Relaxed crystal structures

Cu5Au4Si (Cmmm), relaxed in r2SCAN:
{"group": "Cmmm", "cell": {"a": 4.115, "b": 16.545, "c": 4.109}, "sites": [["Si", "2a", 0, 0, 0], ["Cu", "2c", 0.5, 0, 0.5], ["Cu", "4i", 0, 0.4187, 0], ["Cu", "4j", 0, 0.081, 0.5], ["Au", "4i", 0, 0.1868, 0], ["Au", "4j", 0, 0.3147, 0.5]]}

Cu6Au3Si (C2/m), relaxed in r2SCAN:
{"group": "C2/m", "cell": {"a": 7.949, "b": 7.938, "c": 8.763, "beta": 103.32}, "sites": [["Si", "2a", 0, 0, 0], ["Si", "2b", 0, 0.5, 0], ["Cu", "4e", 0.25, 0.25, 0], ["Cu", "4i", 0.2862, 0, 0.1704], ["Cu", "4i", 0.7997, 0, 0.1688], ["Cu", "8j", 0.0435, 0.2431, 0.1703], ["Cu", "4i", 0.0965, 0, 0.3855], ["Au", "4i", 0.5967, 0, 0.3772], ["Au", "8j", 0.3466, 0.2541, 0.3778]]}

CuAu (C2/m), relaxed in r2SCAN:
{"group": "C2/m", "cell": {"a": 7.955, "b": 7.912, "c": 5.921, "beta": 109.98}, "sites": [["Cu", "4i", 0.2256, 0, 0.0007], ["Cu", "4g", 0, 0.2266, 0], ["Cu", "4i", 0.0851, 0, 0.3367], ["Au", "4i", 0.5731, 0, 0.2897], ["Au", "8j", 0.3299, 0.2524, 0.3159]]}

Cu11Au7Si2 (Cm), relaxed in r2SCAN:
{"group": "Cm", "cell": {"a": 8.324, "b": 8.329, "c": 8.201, "beta": 104.85}, "sites": [["Si", "2a", 0, 0, 0], ["Si", "2a", 0.5093, 0, 0.05], ["Cu", "4b", 0.2575, 0.2475, 0.0272], ["Cu", "2a", 0.2716, 0, 0.1979], ["Cu", "2a", 0.8194, 0, 0.1867], ["Cu", "4b", 0.0487, 0.2248, 0.1917], ["Cu", "2a", 0.2321, 0, 0.8607], ["Cu", "2a", 0.6958, 0, 0.8631], ["Cu", "4b", 0.9658, 0.2684, 0.8618], ["Cu", "2a", 0.0951, 0, 0.4193], ["Au", "2a", 0.5941, 0, 0.3747], ["Au", "4b", 0.3501, 0.2577, 0.3957], ["Au", "2a", 0.9152, 0, 0.6657], ["Au", "2a", 0.4042, 0, 0.6265], ["Au", "4b", 0.1621, 0.2501, 0.649]]}

Cu11Au7Si2 (Cm), relaxed in r2SCAN:
{"group": "Cm", "cell": {"a": 8.133, "b": 8.121, "c": 8.554, "beta": 103.8}, "sites": [["Cu", "2a", 0, 0, 0], ["Cu", "2a", 0.5127, 0, 0.0562], ["Si", "4b", 0.2573, 0.25, 0.0294], ["Cu", "2a", 0.2762, 0, 0.1956], ["Cu", "2a", 0.819, 0, 0.1918], ["Cu", "4b", 0.0488, 0.228, 0.1938], ["Cu", "2a", 0.2326, 0, 0.865], ["Cu", "2a", 0.6989, 0, 0.8649], ["Cu", "4b", 0.9658, 0.2668, 0.8636], ["Cu", "2a", 0.1002, 0, 0.4164], ["Au", "2a", 0.5959, 0, 0.3829], ["Au", "4b", 0.3508, 0.2548, 0.4003], ["Au", "2a", 0.916, 0, 0.6652], ["Au", "2a", 0.4073, 0, 0.6357], ["Au", "4b", 0.1616, 0.2488, 0.6478]]}

Cu5Hg4Si (Cmmm), relaxed in r2SCAN:
{"group": "Cmmm", "cell": {"a": 3.665, "b": 27.125, "c": 3.479}, "sites": [["Si", "2a", 0, 0, 0], ["Cu", "2c", 0.5, 0, 0.5], ["Cu", "4i", 0, 0.4353, 0], ["Cu", "4j", 0, 0.0647, 0.5], ["Hg", "4i", 0, 0.2067, 0], ["Hg", "4j", 0, 0.3585, 0.5]]}

Cu56Au12Si9 (R-3), relaxed in r2SCAN:
{"group": "R-3", "cell": {"a": 7.594, "c": 58.152}, "sites": [["Si", "3a", 0, 0, 0], ["Si", "6c", 0, 0, 0.3335], ["Cu", "18f", 0.3326, -0.0015, 0], ["Cu", "18f", 0.109, 0.2174, 0.0355], ["Cu", "18f", 0.4488, 0.2228, 0.0354], ["Cu", "18f", 0.1157, 0.5591, 0.0355], ["Si", "6c", 0, 0, 0.0723], ["Si", "6c", 0, 0, 0.4049], ["Si", "6c", 0, 0, 0.2627], ["Cu", "18f", 0.3302, -0.0066, 0.0709], ["Cu", "18f", 0.669, 0.0025, 0.0708], ["Cu", "18f", 0.1115, 0.2166, 0.1077], ["Cu", "18f", 0.4481, 0.214, 0.1051], ["Cu", "18f", 0.1129, 0.5665, 0.1068], ["Cu", "6c", 0, 0, 0.1462], ["Au", "18f", 0.1397, 0.4158, 0.1454], ["Au", "18f", 0.8634, 0.5713, 0.1466]]}

Cu55Au4Si7 (P-1), relaxed in r2SCAN:
{"group": "P-1", "cell": {"a": 5.029, "b": 5.067, "c": 35.808, "alpha": 89.07, "beta": 93.19, "gamma": 119.94}, "sites": [["Si", "1a", 0, 0, 0], ["Cu", "1d", 0.5, 0, 0], ["Cu", "1c", 0, 0.5, 0], ["Cu", "1e", 0.5, 0.5, 0], ["Cu", "2i", 0.19, 0.3357, 0.0579], ["Cu", "2i", 0.6915, 0.3384, 0.0582], ["Cu", "2i", 0.1903, 0.839, 0.058], ["Cu", "2i", 0.6929, 0.839, 0.0579], ["Si", "2i", 0.0524, 0.0136, 0.116], ["Cu", "2i", 0.5527, 0.0137, 0.1161], ["Cu", "2i", 0.0533, 0.514, 0.1161], ["Cu", "2i", 0.5525, 0.514, 0.1161], ["Cu", "2i", 0.2424, 0.349, 0.1742], ["Cu", "2i", 0.7441, 0.3522, 0.1742], ["Cu", "2i", 0.2427, 0.8529, 0.1741], ["Cu", "2i", 0.7457, 0.8528, 0.1741], ["Si", "2i", 0.105, 0.0271, 0.2323], ["Cu", "2i", 0.6054, 0.0278, 0.2321], ["Cu", "2i", 0.1061, 0.5282, 0.2321], ["Cu", "2i", 0.6053, 0.5279, 0.2322], ["Cu", "2i", 0.2951, 0.3631, 0.2902], ["Cu", "2i", 0.7976, 0.3668, 0.29], ["Cu", "2i", 0.2961, 0.8676, 0.2903], ["Cu", "2i", 0.7987, 0.8673, 0.2902], ["Si", "2i", 0.1573, 0.0375, 0.349], ["Cu", "2i", 0.6588, 0.042, 0.3482], ["Cu", "2i", 0.1616, 0.5451, 0.3481], ["Cu", "2i", 0.6591, 0.5425, 0.3478], ["Cu", "2i", 0.3431, 0.3633, 0.4047], ["Cu", "2i", 0.8573, 0.3863, 0.4048], ["Cu", "2i", 0.3543, 0.8818, 0.4082], ["Cu", "2i", 0.848, 0.8766, 0.4065], ["Cu", "2i", 0.1725, 0.0358, 0.4667], ["Au", "2i", 0.5202, 0.6582, 0.4667], ["Au", "2i", 0.8067, 0.2842, 0.4735]]}

Cu11Au7Si2 (C2/m), relaxed in r2SCAN:
{"group": "C2/m", "cell": {"a": 17.247, "b": 8.095, "c": 8.089, "beta": 103.49}, "sites": [["Si", "2a", 0, 0, 0], ["Si", "2b", 0, 0.5, 0], ["Si", "2c", 0, 0, 0.5], ["Si", "2d", 0, 0.5, 0.5], ["Cu", "8j", 0.0007, 0.2499, 0.2503], ["Cu", "4i", 0.083, 0, 0.2846], ["Cu", "4i", 0.0827, 0, 0.7975], ["Cu", "4i", 0.583, 0, 0.2925], ["Cu", "4i", 0.5822, 0, 0.7903], ["Cu", "8j", 0.0827, 0.2442, 0.0401], ["Cu", "8j", 0.0826, 0.2519, 0.542], ["Cu", "4i", 0.1898, 0, 0.0941], ["Au", "4i", 0.1865, 0, 0.593], ["Au", "4i", 0.6884, 0, 0.0906], ["Au", "4i", 0.6904, 0, 0.5992], ["Au", "8j", 0.1861, 0.2456, 0.3369], ["Au", "8j", 0.1872, 0.2462, 0.8485]]}

Cu11Au7Si2 (P4/mmm), relaxed in r2SCAN:
{"group": "P4/mmm", "cell": {"a": 4.09, "c": 32.755}, "sites": [["Cu", "1a", 0, 0, 0], ["Cu", "1c", 0.5, 0.5, 0], ["Au", "4i", 0, 0.5, 0.0526], ["Au", "2g", 0, 0, 0.1174], ["Au", "2h", 0.5, 0.5, 0.1184], ["Cu", "4i", 0, 0.5, 0.1715], ["Si", "2g", 0, 0, 0.2131], ["Cu", "2h", 0.5, 0.5, 0.2128], ["Cu", "4i", 0, 0.5, 0.2541], ["Au", "2g", 0, 0, 0.3092], ["Au", "2h", 0.5, 0.5, 0.3077], ["Cu", "4i", 0, 0.5, 0.3627], ["Cu", "2g", 0, 0, 0.4041], ["Si", "2h", 0.5, 0.5, 0.4043], ["Cu", "4i", 0, 0.5, 0.4457], ["Au", "1b", 0, 0, 0.5], ["Au", "1d", 0.5, 0.5, 0.5]]}

Cu11Au7Si2 (C2), relaxed in r2SCAN:
{"group": "C2", "cell": {"a": 9.302, "b": 9.146, "c": 6.52, "beta": 92.5}, "sites": [["Cu", "2a", 0, 0, 0], ["Cu", "4c", 0.0872, 0.2451, 0.1571], ["Cu", "4c", 0.1299, 0.3466, 0.5688], ["Cu", "4c", 0.1311, 0.7287, 0.9496], ["Cu", "4c", 0.1909, 0.9204, 0.7], ["Cu", "4c", 0.2187, 0.449, 0.9303], ["Au", "2b", 0, 0.0968, 0.5], ["Au", "4c", 0.0458, 0.5219, 0.2313], ["Au", "4c", 0.0855, 0.8337, 0.3147], ["Au", "4c", 0.2085, 0.6259, 0.5986], ["Si", "4c", 0.17, 0.164, 0.8316]]}

Cu11Au7Si2 (P1), relaxed in r2SCAN:
{"group": "P1", "cell": {"a": 6.599, "b": 6.416, "c": 6.529, "alpha": 90.87, "beta": 90.26, "gamma": 89.85}, "sites": [["Si", "1a", 0.064, 0.064, 0.064], ["Si", "1a", 0.694, 0.6861, 0.6716], ["Cu", "1a", 0.4486, 0.9385, 0.5647], ["Cu", "1a", 0.9404, 0.5773, 0.4261], ["Cu", "1a", 0.573, 0.451, 0.9187], ["Cu", "1a", 0.8223, 0.3139, 0.1765], ["Cu", "1a", 0.3098, 0.1845, 0.8198], ["Cu", "1a", 0.1882, 0.8314, 0.3049], ["Cu", "1a", 0.1186, 0.2059, 0.4376], ["Au", "1a", 0.4643, 0.1259, 0.2166], ["Au", "1a", 0.2061, 0.4642, 0.1243], ["Cu", "1a", 0.6425, 0.2972, 0.5349], ["Au", "1a", 0.5713, 0.6453, 0.2759], ["Au", "1a", 0.3149, 0.5349, 0.6107], ["Cu", "1a", 0.3641, 0.8015, 0.9488], ["Au", "1a", 0.951, 0.3843, 0.7786], ["Cu", "1a", 0.8155, 0.9673, 0.36], ["Cu", "1a", 0.8935, 0.7152, 0.0454], ["Au", "1a", 0.0544, 0.8881, 0.6922], ["Au", "1a", 0.6935, 0.0348, 0.8678]]}
